Relaxed structures: Pnma NaMgF3(010) on Pbcn Rh2O3(100)

1 cell of NaMgF3(010) on 1 of Rh2O3(100), with [001] along [010]; the film is strained by −1.1% and −1.7% in the plane and +1.1% along its normal. The learned potential PET-MAD placed the film on the substrate, for up to three pairs of terminations. DFT then relaxed up to 6 Å on each side of the interface, with the rest of the substrate held and the rest of the film rigid, and the same atoms of each slab alone.

The interface (30 F, 10 Mg, 10 Na, 42 O and 28 Rh atoms), relaxed in r2SCAN+rVV10:
120
Lattice="5.1769 0 0 0 5.3801 0 0 0 57.6" pbc="T T F"
O 0.542 2.039 7.26
O 4.633 4.729 7.256
Rh 1.216 0.198 7.593
Rh 3.956 2.888 7.592
O 2.855 1.347 8.259
O 2.316 4.039 8.261
Rh 1.309 2.517 9.08
Rh 3.863 5.207 9.078
O 0.551 0.578 9.435
O 4.617 3.267 9.435
O 3.131 0.615 10.86
O 2.042 3.305 10.861
Rh 3.873 2.517 11.19
Rh 1.302 5.207 11.19
O 0.26 1.342 11.96
O 4.917 4.032 11.962
Rh 3.881 0.164 12.734
Rh 1.295 2.854 12.734
O 3.137 2.079 13.057
O 2.039 4.769 13.057
O 0.549 2.079 14.486
O 4.628 4.769 14.486
Rh 1.293 0.164 14.809
Rh 3.884 2.854 14.809
O 2.85 1.345 15.583
O 2.327 4.035 15.583
Rh 1.293 2.526 16.356
Rh 3.884 5.216 16.356
O 0.549 0.611 16.679
O 4.628 3.301 16.679
O 3.137 0.611 18.108
O 2.039 3.301 18.108
Rh 3.881 2.526 18.431
Rh 1.295 5.216 18.431
O 0.262 1.345 19.204
O 4.915 4.035 19.204
Rh 3.881 0.164 19.978
Rh 1.295 2.854 19.978
O 3.137 2.079 20.301
O 2.039 4.769 20.301
O 0.549 2.079 21.73
O 4.628 4.769 21.73
Rh 1.293 0.164 22.053
Rh 3.884 2.854 22.053
O 2.85 1.345 22.826
O 2.327 4.035 22.826
Rh 1.293 2.526 23.6
Rh 3.884 5.216 23.6
O 0.549 0.611 23.923
O 4.628 3.301 23.923
O 3.137 0.611 25.351
O 2.039 3.301 25.351
Rh 3.881 2.526 25.675
Rh 1.295 5.216 25.675
O 0.262 1.348 26.448
O 4.915 4.037 26.448
Rh 3.879 0.169 27.214
Rh 1.298 2.859 27.214
O 3.132 2.076 27.542
O 2.045 4.766 27.542
O 0.552 2.094 28.966
O 4.626 4.784 28.966
Rh 1.302 0.141 29.298
Rh 3.876 2.831 29.298
O 2.851 1.304 30.082
O 2.328 3.994 30.081
Rh 1.279 2.438 30.793
Rh 3.9 5.128 30.793
O 0.543 0.605 31.157
O 4.636 3.295 31.157
F 2.16 2.346 32.713
F 3.02 5.036 32.714
Mg 1.258 0.521 33.106
Mg 3.923 3.211 33.106
F 4.907 1.646 33.607
F 0.274 4.336 33.607
F 1.828 0.726 35.003
F 3.353 3.416 35.004
Na 3.99 0.23 35.051
Na 1.191 2.92 35.051
F 4.899 1.628 36.552
F 0.282 4.318 36.551
Mg 1.302 0.551 36.932
Mg 3.88 3.241 36.932
F 2.302 2.174 37.32
F 2.88 4.864 37.32
F 0.802 0.387 38.852
Na 3.803 0.855 38.851
F 4.38 3.08 38.852
Na 1.381 3.544 38.852
F 2.31 2.166 40.371
F 2.872 4.854 40.372
Mg 1.297 0.55 40.76
Mg 3.886 3.241 40.76
F 4.898 1.625 41.145
F 0.284 4.316 41.147
Na 3.966 0.248 42.667
F 1.791 0.713 42.667
Na 1.214 2.937 42.667
F 3.391 3.403 42.667
F 4.897 1.626 44.19
F 0.283 4.317 44.186
Mg 1.296 0.551 44.576
Mg 3.885 3.242 44.575
F 2.31 2.166 44.964
F 2.871 4.855 44.963
F 0.816 0.389 46.494
Na 3.796 0.857 46.484
F 4.364 3.083 46.494
Na 1.386 3.546 46.487
F 2.284 2.192 48.052
F 2.898 4.881 48.052
Mg 1.285 0.548 48.42
Mg 3.899 3.239 48.42
F 4.864 1.595 48.77
F 0.319 4.284 48.771
Na 3.833 0.234 50.2
Na 1.348 2.923 50.198
F 1.668 0.706 50.346
F 3.513 3.396 50.345

The strained slab of Pnma NaMgF3(010) alone (30 F, 10 Mg and 10 Na atoms), relaxed in r2SCAN+rVV10:
50
Lattice="5.1769 0 0 0 5.3801 0 0 0 30.72" pbc="T T F"
F 2.341 2.115 6.524
F 2.846 4.807 6.524
Mg 1.381 0.536 6.999
Mg 3.805 3.226 6.998
F 4.985 1.699 7.267
F 0.199 4.389 7.267
Na 4.013 0.279 8.799
Na 1.171 2.969 8.801
F 1.813 0.717 8.891
F 3.371 3.407 8.891
F 4.9 1.637 10.381
F 0.283 4.327 10.38
Mg 1.3 0.563 10.802
Mg 3.883 3.253 10.802
F 2.312 2.173 11.205
F 2.871 4.863 11.205
F 0.802 0.394 12.718
Na 3.803 0.861 12.717
F 4.381 3.087 12.717
Na 1.381 3.551 12.718
F 2.31 2.172 14.237
F 2.872 4.861 14.238
Mg 1.297 0.556 14.625
Mg 3.886 3.247 14.625
F 4.899 1.632 15.011
F 0.284 4.323 15.013
Na 3.966 0.255 16.533
F 1.791 0.72 16.533
Na 1.214 2.944 16.533
F 3.391 3.41 16.533
F 4.898 1.632 18.055
F 0.283 4.324 18.052
Mg 1.296 0.558 18.442
Mg 3.885 3.249 18.441
F 2.31 2.173 18.83
F 2.871 4.862 18.829
Na 3.796 0.864 20.35
F 0.816 0.396 20.36
F 4.364 3.09 20.359
Na 1.386 3.553 20.353
F 2.284 2.199 21.918
F 2.898 4.888 21.918
Mg 1.285 0.554 22.286
Mg 3.899 3.246 22.285
F 4.864 1.602 22.636
F 0.319 4.291 22.637
Na 3.833 0.241 24.066
Na 1.348 2.93 24.064
F 1.668 0.713 24.212
F 3.513 3.402 24.211

The interface (30 F, 10 Mg, 10 Na, 42 O and 28 Rh atoms), relaxed in r2SCAN+rVV10:
120
Lattice="5.1769 0 0 0 5.3801 0 0 0 57.6" pbc="T T F"
O 0.542 2.039 7.168
O 4.633 4.729 7.163
Rh 1.216 0.198 7.5
Rh 3.956 2.888 7.499
O 2.855 1.347 8.166
O 2.316 4.039 8.168
Rh 1.309 2.517 8.988
Rh 3.863 5.207 8.985
O 0.551 0.578 9.343
O 4.617 3.267 9.343
O 3.131 0.615 10.768
O 2.042 3.305 10.768
Rh 3.873 2.517 11.098
Rh 1.302 5.207 11.097
O 0.26 1.342 11.867
O 4.917 4.032 11.869
Rh 3.881 0.164 12.642
Rh 1.295 2.854 12.642
O 3.137 2.079 12.965
O 2.039 4.769 12.965
O 0.549 2.079 14.393
O 4.628 4.769 14.393
Rh 1.293 0.164 14.717
Rh 3.884 2.854 14.717
O 2.85 1.345 15.49
O 2.327 4.035 15.49
Rh 1.293 2.526 16.263
Rh 3.884 5.216 16.263
O 0.549 0.611 16.587
O 4.628 3.301 16.587
O 3.137 0.611 18.015
O 2.039 3.301 18.015
Rh 3.881 2.526 18.338
Rh 1.295 5.216 18.338
O 0.262 1.345 19.112
O 4.915 4.035 19.112
Rh 3.881 0.164 19.885
Rh 1.295 2.854 19.885
O 3.137 2.079 20.208
O 2.039 4.769 20.208
O 0.549 2.079 21.637
O 4.628 4.769 21.637
Rh 1.293 0.164 21.96
Rh 3.884 2.854 21.96
O 2.85 1.345 22.734
O 2.327 4.035 22.734
Rh 1.293 2.526 23.507
Rh 3.884 5.216 23.507
O 0.549 0.611 23.83
O 4.628 3.301 23.83
O 3.137 0.611 25.259
O 2.039 3.301 25.259
Rh 3.881 2.526 25.582
Rh 1.295 5.216 25.582
O 0.262 1.348 26.353
O 4.915 4.038 26.353
Rh 3.876 0.169 27.119
Rh 1.3 2.859 27.119
O 3.128 2.073 27.453
O 2.048 4.763 27.453
O 0.565 2.097 28.866
O 4.612 4.787 28.866
Rh 1.299 0.15 29.209
Rh 3.878 2.84 29.209
O 2.856 1.313 30.02
O 2.321 4.003 30.02
Rh 1.254 2.452 30.705
Rh 3.923 5.142 30.705
O 0.515 0.633 31.042
O 4.662 3.323 31.042
F 1.82 2.642 32.737
F 3.357 5.332 32.737
Na 3.975 2.105 32.762
Na 1.202 4.795 32.762
F 0.282 0.828 34.256
F 4.896 3.518 34.256
Mg 1.294 2.44 34.655
Mg 3.885 5.13 34.655
F 2.875 1.371 35.045
F 2.304 4.061 35.045
Na 1.385 0.054 36.577
F 0.801 2.277 36.571
Na 3.793 2.744 36.578
F 4.378 4.968 36.571
F 2.869 1.367 38.105
F 2.308 4.058 38.104
Mg 1.295 2.442 38.492
Mg 3.884 5.133 38.492
F 0.281 0.828 38.88
F 4.896 3.518 38.877
Na 3.964 2.14 40.399
F 1.789 2.606 40.4
Na 1.212 4.83 40.4
F 3.389 5.295 40.4
F 0.281 0.83 41.919
F 4.895 3.518 41.922
Mg 1.294 2.444 42.308
Mg 3.883 5.135 42.307
F 2.869 1.368 42.695
F 2.307 4.059 42.696
Na 1.379 0.057 44.216
F 0.799 2.28 44.216
Na 3.8 2.747 44.216
F 4.378 4.973 44.216
F 2.87 1.37 45.735
F 2.307 4.061 45.737
Mg 1.297 2.448 46.129
Mg 3.883 5.139 46.128
F 0.281 0.833 46.548
F 4.896 3.522 46.544
F 1.804 2.595 48.042
F 3.373 5.286 48.043
Na 4.008 2.164 48.117
Na 1.171 4.854 48.119
F 0.193 0.891 49.681
F 4.984 3.579 49.687
Mg 1.38 2.417 49.928
Mg 3.799 5.109 49.929
F 2.828 1.294 50.422
F 2.346 3.986 50.417

The strained slab of Pnma NaMgF3(010) alone (30 F, 10 Mg and 10 Na atoms), relaxed in r2SCAN+rVV10:
50
Lattice="5.1769 0 0 0 5.3801 0 0 0 30.72" pbc="T T F"
F 1.67 2.612 6.51
F 3.505 5.302 6.51
Na 3.828 2.134 6.648
Na 1.347 4.824 6.649
F 0.322 0.792 8.091
F 4.854 3.482 8.091
Mg 1.283 2.443 8.428
Mg 3.893 5.133 8.428
F 2.893 1.394 8.803
F 2.283 4.084 8.803
Na 1.38 0.06 10.362
F 0.815 2.286 10.359
Na 3.796 2.75 10.364
F 4.361 4.978 10.359
F 2.868 1.373 11.893
F 2.307 4.064 11.892
Mg 1.294 2.448 12.28
Mg 3.882 5.139 12.28
F 0.28 0.834 12.667
F 4.895 3.523 12.665
Na 3.963 2.146 14.187
F 1.788 2.611 14.187
Na 1.211 4.836 14.187
F 3.387 5.301 14.187
F 0.28 0.836 15.707
F 4.894 3.524 15.71
Mg 1.292 2.45 16.096
Mg 3.882 5.141 16.095
F 2.867 1.374 16.483
F 2.306 4.064 16.484
Na 1.377 0.062 18.004
F 0.798 2.286 18.004
Na 3.799 2.753 18.003
F 4.377 4.979 18.003
F 2.869 1.376 19.523
F 2.305 4.067 19.524
Mg 1.295 2.454 19.916
Mg 3.881 5.145 19.916
F 0.28 0.839 20.336
F 4.895 3.528 20.332
F 1.803 2.601 21.83
F 3.371 5.292 21.831
Na 4.006 2.17 21.905
Na 1.169 4.86 21.907
F 0.191 0.897 23.469
F 4.983 3.585 23.474
Mg 1.378 2.423 23.715
Mg 3.798 5.114 23.717
F 2.827 1.3 24.21
F 2.345 3.992 24.204
